Relaxed surfaces of Ge2Sb2Te5 (P-3m1)

Miller indices refer to the conventional cell with roughly a = 4.3 Å, c = 18.0 Å. A slab's termination, or an adsorbate's site, needn't be the most stable one. Unless it was free, the lattice is the bulk crystal's, which may come from another functional.

A (0001) slab (Ge2Sb2Te5), relaxed in r2SCAN+rVV10:
9
Lattice="4.2122 0 0 -2.1061 3.6479 0 0 0 28.926" pbc="T T F"
Te 2.106 1.216 7.121
Ge 0 0 8.519
Te 0 2.432 10.701
Sb 2.106 1.216 12.442
Te 0 0 14.463
Sb 0 2.432 16.484
Te 2.106 1.216 18.225
Ge 0 0 20.407
Te 0 2.432 21.805
